Relaxed structures from a DFT study of interstitial H near the interface of amorphous Al2O3 on amorphous InGa3Zn2O8

They can include metastable forms and reference structures, such as a clean host or a free molecule. Learned potentials proposed many of the starting structures, and made any amorphous part.

A periodic cell (Al52Ga30HIn10O158Zn20, net moment 1 μB), relaxed in r2SCAN:
271
Lattice="11 0 0 0 11 0 0 0 25.3497" pbc="T T T"
Ga 8.359 3.904 0.224
O 7.884 9.383 0.197
O 0.282 9.899 0.274
In 2.506 3.894 0.424
Zn 7.583 0.337 0.719
Zn 3.592 0.688 0.673
O 5.609 7.162 0.716
Ga 9.588 9.084 0.918
Ga 5.534 5.218 0.961
Ga 3.42 7.32 1
O 5.776 3.198 1.201
O 3.673 5.455 1.162
O 8.935 5.462 1.158
In 10.969 6.185 1.244
O 1.504 7.72 1.19
H 5.512 9.495 1.384
O 8.966 2.82 1.611
O 2.975 2.29 1.677
Zn 10.916 2.863 1.689
O 3.268 10.124 1.738
O 0.342 0.981 1.754
Zn 1.425 9.692 1.899
O 8.978 10.541 2.135
O 6.307 0.395 2.2
O 0.761 4.461 2.327
O 9.857 7.792 2.321
Ga 6.042 2.132 2.631
O 5.993 5.507 2.803
Zn 8.289 6.393 2.771
O 3.908 7.812 2.774
O 7.253 7.984 3.129
Ga 10.276 0.374 3.158
Zn 8.708 3.677 3.281
Ga 5.604 7.289 3.326
Ga 2.814 2.014 3.46
Ga 3.832 9.863 3.457
In 7.276 10.005 3.47
O 0.367 9.828 3.598
O 4.638 2.552 3.867
Zn 4.756 4.588 3.914
O 0.936 6.718 3.872
O 7.272 2.486 3.961
Ga 10.694 8.069 3.959
O 2.856 0.35 4.142
Ga 1.248 4.811 4.078
O 9.999 1.862 4.272
O 8.725 5.241 4.313
Zn 2.781 7.136 4.331
O 5.405 9.765 4.393
O 1.739 2.946 4.578
O 3.087 5.21 4.681
O 8.653 10.685 4.924
O 2.935 8.918 5.037
Zn 1.585 10.353 5.128
Ga 8.302 1.527 5.21
O 5.127 7.222 5.156
Ga 5.483 2.46 5.566
O 5.893 4.271 5.63
O 10.021 8 5.636
O 0.51 4.697 5.827
Zn 10.705 2.899 5.861
Ga 4.605 8.855 5.977
O 6.642 1.145 6.106
In 7.808 4.987 6.217
Zn 4.796 5.865 6.417
O 8.757 2.859 6.505
In 2.434 3.867 6.53
Zn 10.74 6.33 6.592
O 4.04 2.441 6.735
In 9.121 9.58 6.696
O 0.531 10.297 6.685
O 4.527 10.45 6.992
O 7.084 9.17 7.202
O 0.956 2.451 7.44
O 1.346 7.053 7.448
Ga 6.304 10.816 7.388
O 9.189 5.734 7.495
O 6.31 6.021 7.65
O 3.634 5.095 7.75
Zn 1.501 0.575 7.766
O 4.208 8.051 7.793
Ga 0.85 8.739 7.757
O 8.852 0.254 8.091
Ga 4.439 1.929 8.449
In 8.041 2.223 8.489
O 10.115 8.832 8.465
O 6.123 1.179 8.695
Zn 2.877 6.705 8.708
Ga 3.855 9.793 8.678
In 6.181 7.832 8.775
O 3.147 0.745 8.894
Ga 5.447 4.838 8.942
O 2.014 9.555 8.875
O 7.127 4.005 9.075
Ga 0.373 2.742 9.207
Zn 8.775 5.135 9.263
O 9.657 3.232 9.539
O 5.493 9.718 9.619
O 0.249 0.882 9.714
O 4.503 3.303 9.661
O 1.614 3.962 9.821
Ga 9.587 10.946 9.799
Ga 9.51 7.911 9.924
O 4.86 6.307 9.963
O 7.783 7.333 9.981
Zn 1.909 0.051 10.364
O 10.058 6.233 10.389
Zn 6.301 0.252 10.561
O 8.208 1.02 10.567
O 2.091 6.935 10.606
Ga 3.083 3.354 10.82
O 9.807 9.484 10.987
In 0.745 5.398 11.195
O 3.009 9.804 11.292
O 2.455 1.752 11.5
In 9.166 2.606 11.677
Zn 7.867 6.317 11.734
Ga 4.457 6.368 11.767
Ga 2.205 8.296 11.878
O 5.319 1.034 12.049
O 3.54 4.68 12.039
O 0.008 3.538 12.067
O 8.205 4.463 12.13
O 6.1 6.903 12.412
Zn 3.678 0.17 12.506
O 10.293 1.051 12.802
Ga 1.068 1.55 12.767
Ga 9.87 9.125 12.845
O 3.509 7.484 12.96
O 8.525 7.846 12.964
O 0.647 8.347 12.987
O 0.674 5.661 13.296
Ga 6.194 1.869 13.395
O 1.973 0.054 13.475
Ga 6.764 8.247 13.534
O 8.039 2.115 13.614
O 5.996 3.681 13.665
Al 0.17 4.073 13.844
Zn 4.114 4.131 13.763
Al 7.837 4.099 13.821
O 6.591 10.044 13.765
O 1.387 2.789 14.03
Al 0.732 7.085 14.273
O 9.729 10.031 14.441
Ga 9.46 0.947 14.573
O 9.547 4.031 14.584
O 7.516 5.617 14.782
Al 3.772 7.519 14.799
O 4.223 5.717 14.999
O 5.536 1.368 15.108
O 5.79 7.626 15.083
O 3.413 9.32 15.079
Al 2.043 10.485 15.117
O 2.124 6.839 15.268
O 10.366 7.297 15.332
Al 6.503 10.851 15.303
O 3.328 3.444 15.508
Al 5.897 5.802 15.613
Al 8.803 6.505 15.714
Al 1.525 2.522 15.805
O 0.859 4.312 15.85
Al 2.562 5.154 15.845
O 8.092 0.383 15.905
O 10.578 1.917 15.871
O 2.346 0.961 16.03
Al 9.988 9.009 15.951
O 0.726 9.669 16.025
O 8.301 8.226 16.08
Al 4.836 2.709 16.157
Al 9.864 3.58 16.369
O 5.865 4.139 16.47
O 5.785 9.817 16.51
Al 6.632 8.225 16.732
Al 4.118 9.373 16.725
O 8.166 2.887 16.948
O 9.054 5.2 16.922
O 4.121 7.661 17.013
O 6.743 6.385 17.17
Al 7.383 4.439 17.355
Al 8.054 1.225 17.469
O 2.662 5.317 17.594
O 2.974 10.213 17.646
O 4.404 1.962 17.655
O 1.644 2.588 17.753
Al 1.222 9.643 17.756
Al 2.779 1.042 17.903
Al 2.949 6.99 18.141
O 10.276 9.139 18.086
O 10.422 3.491 18.182
O 1.491 7.977 18.223
O 6.629 0.632 18.327
Al 1.289 4.354 18.336
O 9.459 0.836 18.474
Al 0.023 1.823 18.518
O 6.941 8.556 18.458
O 0.997 0.234 18.566
O 0.22 5.752 18.58
Al 9.561 5.079 18.943
Al 7.343 6.852 18.926
Al 10.847 7.458 18.944
O 7.608 4.797 19.077
O 9.091 6.888 19.075
Al 5.232 1.576 19.206
Al 9.55 10.266 19.334
Al 6.473 10.079 19.377
O 4.82 9.368 19.649
O 3.49 0.96 19.663
O 3.547 6.813 19.773
O 6.061 2.927 20.127
O 1.975 4.259 20.063
O 6.05 6.454 20.08
O 0.569 1.916 20.235
O 8.057 10.098 20.223
Al 1.086 0.169 20.464
Al 6.239 4.715 20.521
O 5.803 0.478 20.62
Al 4.999 7.845 20.634
O 2.204 9.76 20.585
O 9.879 4.718 20.667
O 0.281 7.518 20.667
Al 3.881 10.496 20.669
Al 3.031 5.508 20.818
O 10.54 10.337 20.759
Al 1.394 3.046 21.242
O 4.458 4.61 21.381
Al 6.661 1.831 21.481
Al 0.129 5.85 21.529
Al 1.825 8.166 21.526
O 6.348 8.589 21.607
O 1.886 6.26 21.925
O 3.683 8.205 21.884
Al 7.702 9.58 21.887
O 8.341 2.356 21.972
O 7.276 4.894 22.028
Al 8.963 4.228 22.141
O 1.099 0.42 22.264
O 2.772 2.462 22.25
O 0.494 3.987 22.395
O 4.007 10.942 22.482
Al 10.721 10.188 22.581
Al 4.215 3.408 22.662
O 9.192 9.066 22.712
O 7.193 0.109 22.848
O 5.707 2.47 22.843
O 9.86 6.049 22.759
Al 2.571 0.834 23.04
O 0.914 8.843 23.032
Al 6.652 5.774 23.448
O 5.072 6.38 23.425
Al 8.529 1.365 23.46
Al 9.315 7.484 23.549
Al 4.29 7.904 23.484
Al 5.464 10.808 23.528
O 10.033 0.485 23.873
O 9.322 3.782 23.943
Al 0.087 3.976 24.072
O 7.648 7.121 24.052
O 5.459 9.142 24.136
O 4.099 3.493 24.425
O 2.96 8.013 24.641
O 2.153 0.563 24.695
Al 5.76 2.606 24.764
O 6.691 4.574 24.82
Al 1.13 8.391 24.776
O 5.173 0.872 24.904
O 7.586 1.923 24.866
O 0.967 5.175 25
O 10.343 7.704 24.984
O 0.557 2.604 25.087
Al 6.647 8.21 25.086
Al 0.443 0.756 25.23

A periodic cell (Al52Ga30HIn10O158Zn20, net moment 1 μB), relaxed in r2SCAN:
271
Lattice="11 0 0 0 11 0 0 0 25.3497" pbc="T T T"
Ga 8.38 3.841 0.208
O 7.877 9.345 0.213
O 0.322 9.879 0.307
In 2.518 3.753 0.36
Zn 7.54 0.292 0.701
Zn 3.666 0.596 0.735
Ga 3.147 7.02 0.87
O 5.897 7.07 0.888
Ga 9.583 9.077 0.936
Ga 5.616 5.137 0.953
O 3.723 5.318 1.088
O 8.871 5.444 1.125
O 5.79 3.135 1.184
In 10.877 6.135 1.187
O 1.424 7.673 1.172
O 9.024 2.802 1.596
O 2.998 2.22 1.693
Zn 10.963 2.872 1.729
O 0.371 0.98 1.759
Zn 1.45 9.696 1.942
O 3.348 10.111 2.028
O 8.995 10.553 2.11
O 6.254 0.341 2.173
H 3.784 8.765 2.206
O 0.726 4.525 2.348
O 9.856 7.768 2.322
O 3.887 7.759 2.479
Ga 6.039 2.09 2.637
O 5.992 5.409 2.807
Zn 8.302 6.385 2.792
Ga 5.645 7.24 3.033
Ga 10.27 0.4 3.165
O 7.271 7.997 3.195
Zn 8.736 3.63 3.29
Ga 2.77 2.16 3.487
In 7.321 10.023 3.46
O 0.361 9.837 3.597
Ga 3.873 10.33 3.808
O 7.285 2.443 3.936
O 4.638 2.517 3.883
O 1.064 6.845 3.899
Zn 4.765 4.576 3.968
Ga 10.703 8.066 3.956
Ga 1.249 4.945 4.089
O 9.996 1.91 4.246
O 8.742 5.22 4.295
O 2.683 0.578 4.353
Zn 2.912 7.245 4.399
O 5.496 9.948 4.472
O 1.684 3.091 4.562
O 3.108 5.27 4.678
O 5.033 7.276 4.934
O 8.696 10.715 4.905
O 3.043 9.066 5.016
Ga 8.306 1.544 5.237
Zn 1.499 10.282 5.173
Ga 5.466 2.461 5.612
O 5.896 4.269 5.636
O 10.001 7.999 5.62
Zn 10.706 2.988 5.823
O 0.499 4.8 5.834
Ga 4.825 8.897 5.99
O 6.671 1.203 6.186
In 7.814 5.007 6.208
Zn 4.813 5.962 6.329
O 8.777 2.895 6.502
In 2.412 3.949 6.551
Zn 10.723 6.378 6.649
O 3.991 2.48 6.733
In 9.032 9.527 6.662
O 0.495 10.323 6.752
O 6.94 9.115 7.044
O 4.574 10.523 6.991
O 0.921 2.529 7.417
O 9.153 5.798 7.51
O 1.309 7.112 7.505
Ga 6.368 10.843 7.496
O 6.296 6.069 7.579
Zn 1.477 0.674 7.707
O 3.662 5.177 7.707
O 4.237 8.078 7.712
Ga 0.809 8.795 7.842
O 8.59 0.174 8.067
Ga 4.384 1.942 8.443
In 7.978 2.266 8.467
O 10.044 8.924 8.514
Ga 3.852 9.823 8.606
Zn 2.888 6.776 8.694
O 6.069 1.241 8.754
In 6.168 7.826 8.775
O 3.083 0.75 8.865
Ga 5.383 4.869 8.868
O 7.072 4.059 9.047
O 2.054 9.478 8.953
Ga 0.317 2.762 9.194
Zn 8.733 5.165 9.265
O 9.595 3.243 9.521
O 5.517 9.753 9.548
O 0.184 0.865 9.631
O 4.439 3.34 9.631
Ga 9.527 10.896 9.732
O 1.586 3.974 9.791
O 4.837 6.343 9.927
O 7.763 7.307 9.986
Ga 9.481 7.92 9.962
Zn 1.86 0.039 10.333
O 10.068 6.248 10.37
Zn 6.274 0.277 10.576
O 8.191 1 10.552
O 2.155 6.946 10.644
Ga 3.045 3.361 10.811
O 9.777 9.485 11.017
In 0.765 5.432 11.152
O 2.978 9.849 11.34
O 2.412 1.764 11.507
In 9.121 2.573 11.647
Zn 7.816 6.292 11.744
Ga 4.396 6.388 11.73
Ga 2.2 8.328 11.908
O 10.982 3.522 11.968
O 3.508 4.687 12.033
O 5.297 1.055 12.064
O 8.22 4.455 12.158
O 6.053 6.899 12.398
Zn 3.647 0.214 12.518
O 10.28 1.089 12.838
Ga 1.058 1.572 12.803
Ga 9.845 9.1 12.859
O 3.492 7.487 12.984
O 8.498 7.82 12.976
O 0.635 8.336 13.008
O 0.625 5.644 13.279
Ga 6.178 1.874 13.411
O 1.953 0.093 13.516
Ga 6.733 8.235 13.523
O 8.023 2.118 13.635
O 5.985 3.685 13.681
Al 0.057 4.052 13.677
Zn 4.108 4.15 13.752
Al 7.83 4.079 13.841
O 6.58 10.033 13.768
O 1.291 2.861 14.075
Al 0.721 7.055 14.272
O 9.726 10.018 14.449
Ga 9.455 0.939 14.591
O 9.562 4.027 14.606
O 7.517 5.594 14.802
Al 3.757 7.498 14.812
O 4.223 5.704 15.018
O 5.528 1.356 15.12
O 5.79 7.61 15.088
O 3.385 9.303 15.088
Al 2.023 10.478 15.138
O 2.109 6.787 15.271
O 10.362 7.276 15.339
Al 6.499 10.842 15.303
O 3.315 3.425 15.5
Al 5.896 5.783 15.622
Al 8.802 6.487 15.729
Al 1.486 2.506 15.844
O 8.09 0.365 15.913
O 10.572 1.894 15.902
Al 2.581 5.127 15.884
O 2.333 0.952 16.047
Al 9.983 8.99 15.95
O 0.713 9.654 16.049
O 0.889 4.274 16.143
O 8.302 8.208 16.096
Al 4.822 2.696 16.162
Al 9.893 3.569 16.399
O 5.859 4.12 16.483
O 5.779 9.808 16.513
Al 6.624 8.21 16.728
Al 4.111 9.369 16.719
O 8.169 2.868 16.948
O 9.057 5.181 16.94
O 4.127 7.659 17.015
O 6.742 6.368 17.18
Al 7.386 4.414 17.357
Al 8.067 1.209 17.474
O 2.73 5.311 17.627
O 4.399 1.944 17.663
O 2.973 10.195 17.661
O 1.638 2.518 17.816
Al 1.218 9.614 17.777
Al 2.775 1.02 17.922
O 10.281 9.102 18.117
O 10.393 3.449 18.229
Al 1.275 4.338 18.227
Al 2.975 6.982 18.158
O 1.503 7.951 18.243
O 6.635 0.618 18.33
O 9.454 0.803 18.5
O 6.94 8.539 18.455
O 0.988 0.185 18.612
Al 0.024 1.794 18.567
O 0.22 5.726 18.594
Al 7.348 6.837 18.922
Al 9.568 5.045 18.959
Al 10.851 7.427 18.957
O 7.601 4.77 19.084
O 9.091 6.856 19.1
Al 5.234 1.556 19.206
Al 6.482 10.068 19.36
Al 9.556 10.232 19.355
O 3.507 0.93 19.678
O 4.846 9.343 19.684
O 3.574 6.806 19.79
O 1.989 4.232 20.031
O 6.058 2.907 20.131
O 6.077 6.448 20.108
O 8.052 10.038 20.234
O 0.567 1.869 20.284
Al 1.095 0.129 20.498
Al 6.258 4.697 20.509
O 5.823 0.456 20.625
O 2.225 9.726 20.616
O 9.878 4.681 20.686
O 0.287 7.485 20.682
Al 5.008 7.822 20.659
Al 3.899 10.475 20.686
Al 3.038 5.472 20.792
O 10.539 10.315 20.788
Al 1.433 3.025 21.216
O 4.476 4.606 21.403
Al 6.672 1.808 21.469
Al 0.154 5.8 21.524
Al 1.837 8.121 21.534
O 6.32 8.552 21.708
O 1.907 6.226 21.916
O 3.695 8.148 21.92
Al 7.701 9.533 21.898
O 8.352 2.302 21.974
O 7.283 4.853 22.029
Al 8.965 4.172 22.142
O 2.798 2.402 22.233
O 1.124 0.363 22.31
O 0.553 3.966 22.384
O 4.034 10.885 22.508
Al 4.236 3.353 22.636
Al 10.725 10.156 22.595
O 9.2 9.031 22.709
O 5.729 2.424 22.836
O 9.915 6.002 22.787
O 7.21 0.042 22.88
O 0.905 8.803 23.036
Al 2.602 0.79 23.069
Al 8.54 1.306 23.463
Al 6.66 5.722 23.451
Al 9.333 7.447 23.52
Al 4.301 7.872 23.515
Al 5.49 10.723 23.55
O 5.088 6.351 23.6
O 10.052 0.445 23.897
O 9.357 3.731 23.93
Al 0.118 3.968 24.049
O 7.673 7.071 24.006
O 5.441 9.082 24.248
O 4.113 3.408 24.396
O 2.918 7.949 24.63
O 2.212 0.519 24.748
Al 5.782 2.551 24.747
O 6.713 4.492 24.788
Al 1.082 8.38 24.769
O 5.201 0.809 24.914
O 7.605 1.884 24.862
O 1.008 5.153 25.001
O 10.316 7.703 24.979
O 0.616 2.589 25.07
Al 6.702 8.122 25.088
Al 0.475 0.737 25.246

A periodic cell (Al52Ga30HIn10O158Zn20, charge -1), relaxed in r2SCAN:
271
Lattice="11 0 0 0 11 0 0 0 25.3497" pbc="T T T"
O 7.911 9.391 0.116
Ga 8.359 3.84 0.217
O 0.278 9.877 0.266
In 2.517 3.853 0.373
Zn 3.607 0.666 0.725
O 5.938 7.062 0.729
Zn 7.5 0.306 0.772
Ga 5.584 5.143 0.934
Ga 9.569 9.071 0.928
O 3.718 5.428 1.006
Ga 3.17 7.203 1.04
O 5.769 3.179 1.169
O 8.853 5.419 1.168
In 10.852 6.143 1.23
O 1.375 7.691 1.198
O 9.023 2.775 1.584
O 0.308 0.955 1.723
O 2.944 2.299 1.687
Zn 10.986 2.853 1.695
O 3.258 10.134 1.829
Zn 1.417 9.727 1.918
H 5.881 9.156 2.065
O 8.918 10.494 2.125
O 6.294 0.484 2.277
O 9.821 7.767 2.323
O 0.704 4.5 2.362
Ga 5.754 7.54 2.61
Ga 6.022 2.213 2.676
O 6.061 5.538 2.728
O 3.89 7.65 2.667
Zn 8.22 6.286 2.873
Ga 10.202 0.367 3.115
Zn 8.815 3.608 3.276
Ga 2.821 2.145 3.497
In 7.173 9.899 3.476
Ga 3.858 10.029 3.546
O 7.316 7.816 3.589
O 0.309 9.849 3.576
O 4.624 2.704 3.879
O 0.997 6.782 3.94
O 7.257 2.595 3.995
Zn 4.841 4.904 3.998
Ga 10.686 8.066 3.954
Ga 1.218 4.885 4.11
O 2.833 0.486 4.188
O 9.96 1.857 4.228
O 8.882 5.156 4.338
Zn 2.923 7.154 4.346
O 1.63 2.974 4.585
O 5.366 9.942 4.576
O 3.063 5.15 4.695
O 8.559 10.709 4.915
O 2.871 9.027 4.959
Zn 1.518 10.43 5.074
Ga 8.271 1.553 5.191
O 4.832 7.258 5.188
Ga 5.478 2.593 5.554
O 5.92 4.39 5.677
O 10.059 8.061 5.664
Zn 10.753 2.9 5.814
O 0.518 4.742 5.886
Ga 4.496 8.888 5.996
O 6.62 1.272 6.145
In 7.866 5.005 6.188
O 8.796 2.88 6.481
In 2.453 3.933 6.532
Zn 4.824 5.993 6.524
Zn 10.749 6.378 6.601
In 9.073 9.62 6.673
O 0.531 10.37 6.679
O 4.055 2.503 6.758
O 4.433 10.473 7.067
O 7.057 9.249 7.273
Ga 6.218 10.869 7.29
O 0.982 2.462 7.437
O 9.173 5.818 7.503
O 1.304 7.116 7.526
Zn 1.604 0.607 7.719
O 6.338 6.087 7.732
Ga 0.819 8.818 7.744
O 3.649 5.128 7.81
O 4.159 8.095 7.898
O 8.91 0.312 8.053
In 8.03 2.217 8.43
Ga 4.456 1.966 8.468
O 10.084 8.933 8.497
O 6.115 1.156 8.7
Zn 2.861 6.745 8.725
In 6.161 7.892 8.832
Ga 3.832 9.817 8.774
O 1.97 9.654 8.872
O 3.146 0.823 8.966
Ga 5.451 4.871 8.963
O 7.121 3.994 9.057
Ga 0.364 2.743 9.185
Zn 8.771 5.115 9.228
O 9.641 3.238 9.506
O 4.53 3.325 9.703
O 0.216 0.932 9.797
O 1.612 3.966 9.816
O 5.431 9.704 9.754
Ga 9.609 10.918 9.75
Ga 9.502 7.932 9.921
O 4.876 6.319 10.018
O 7.766 7.42 10.051
Zn 1.86 0.092 10.379
O 10.024 6.238 10.379
Zn 6.317 0.244 10.556
O 8.215 0.975 10.559
O 2.063 6.968 10.617
Ga 3.083 3.371 10.82
O 9.841 9.485 11.011
In 0.737 5.42 11.145
O 2.958 9.832 11.302
O 2.47 1.792 11.567
In 9.143 2.566 11.628
Zn 7.891 6.309 11.727
Ga 4.481 6.361 11.803
Ga 2.205 8.305 11.9
O 10.986 3.527 11.979
O 5.332 1.03 12.058
O 8.235 4.447 12.146
O 3.519 4.694 12.06
Zn 3.676 0.193 12.485
O 6.126 6.853 12.469
O 10.303 1.092 12.849
Ga 1.082 1.571 12.815
Ga 9.879 9.112 12.853
O 3.524 7.493 12.97
O 8.551 7.819 12.998
O 0.662 8.344 13.026
O 0.616 5.652 13.277
Ga 6.194 1.862 13.403
O 1.982 0.079 13.503
O 8.038 2.113 13.626
Ga 6.787 8.224 13.55
O 5.995 3.675 13.672
Al 0.066 4.055 13.686
Zn 4.112 4.122 13.765
Al 7.838 4.078 13.828
O 6.608 10.02 13.778
O 1.302 2.864 14.08
Al 0.726 7.056 14.28
O 9.739 10.02 14.451
Ga 9.465 0.939 14.59
O 9.566 4.024 14.606
O 7.528 5.589 14.802
Al 3.775 7.499 14.808
O 4.236 5.702 15.012
O 5.541 1.351 15.116
O 5.8 7.609 15.1
O 3.406 9.299 15.087
Al 2.044 10.474 15.131
O 2.126 6.786 15.259
Al 6.511 10.835 15.307
O 10.376 7.273 15.357
O 3.328 3.424 15.504
Al 5.907 5.783 15.62
Al 8.81 6.485 15.73
Al 1.492 2.51 15.846
O 8.099 0.367 15.913
O 10.579 1.897 15.903
Al 2.592 5.129 15.884
O 2.338 0.955 16.035
Al 9.993 8.991 15.959
O 0.729 9.651 16.036
O 0.901 4.282 16.13
O 8.306 8.206 16.089
Al 4.835 2.689 16.161
Al 9.888 3.566 16.397
O 5.865 4.117 16.478
O 5.79 9.802 16.515
Al 6.634 8.206 16.738
Al 4.123 9.362 16.725
O 8.168 2.866 16.948
O 9.058 5.177 16.937
O 4.129 7.653 17.019
O 6.749 6.363 17.18
Al 7.388 4.415 17.358
Al 8.061 1.206 17.477
O 2.734 5.313 17.627
O 2.975 10.197 17.643
O 4.404 1.937 17.657
O 1.646 2.524 17.805
Al 1.226 9.615 17.765
Al 2.778 1.02 17.916
O 10.278 9.104 18.089
O 10.4 3.451 18.217
Al 1.273 4.343 18.224
Al 2.974 6.984 18.163
O 1.501 7.952 18.23
O 6.634 0.606 18.328
O 9.462 0.808 18.482
O 6.945 8.532 18.463
O 0.993 0.19 18.59
Al 0.027 1.795 18.552
O 0.213 5.731 18.564
Al 7.345 6.828 18.937
Al 9.568 5.046 18.956
Al 10.853 7.426 18.951
O 7.604 4.769 19.081
O 9.091 6.858 19.1
Al 5.236 1.544 19.204
Al 9.562 10.239 19.337
Al 6.475 10.049 19.385
O 3.499 0.925 19.667
O 4.821 9.334 19.657
O 3.554 6.81 19.8
O 1.96 4.247 20.03
O 6.067 2.889 20.122
O 6.053 6.43 20.092
O 8.065 10.079 20.219
O 0.565 1.869 20.266
Al 1.1 0.127 20.48
Al 6.244 4.682 20.509
O 5.807 0.441 20.615
O 2.22 9.719 20.593
O 9.886 4.67 20.674
O 0.301 7.469 20.669
Al 5 7.821 20.661
Al 3.893 10.467 20.681
Al 3.03 5.47 20.797
O 10.552 10.3 20.761
Al 1.411 3.029 21.214
O 4.464 4.58 21.37
Al 6.67 1.787 21.476
Al 0.161 5.79 21.528
Al 1.838 8.124 21.536
O 6.354 8.577 21.606
O 1.912 6.224 21.929
O 3.692 8.175 21.925
Al 7.712 9.559 21.881
O 8.345 2.308 21.971
O 7.279 4.853 22.009
Al 8.96 4.179 22.137
O 2.782 2.414 22.215
O 1.121 0.363 22.28
O 0.539 3.969 22.39
O 4.019 10.911 22.491
Al 4.223 3.355 22.633
Al 10.728 10.16 22.583
O 9.207 9.042 22.682
O 5.712 2.421 22.826
O 9.899 6.003 22.758
O 7.191 0.069 22.851
O 0.902 8.796 23.031
Al 2.584 0.807 23.055
Al 6.656 5.73 23.431
Al 8.528 1.321 23.47
O 5.079 6.354 23.483
Al 9.343 7.455 23.498
Al 4.258 7.858 23.538
Al 5.465 10.759 23.547
O 10.045 0.46 23.857
O 9.334 3.739 23.927
O 7.671 7.095 23.937
Al 0.093 3.961 24.059
O 5.44 9.093 24.167
O 4.095 3.42 24.387
O 2.175 0.54 24.714
Al 5.769 2.565 24.746
O 2.91 7.964 24.677
O 6.706 4.499 24.76
Al 1.074 8.367 24.782
O 5.179 0.829 24.917
O 7.585 1.886 24.866
O 0.949 5.158 25.015
O 10.304 7.681 24.968
Al 6.728 8.188 24.997
O 0.589 2.586 25.061
Al 0.447 0.735 25.22
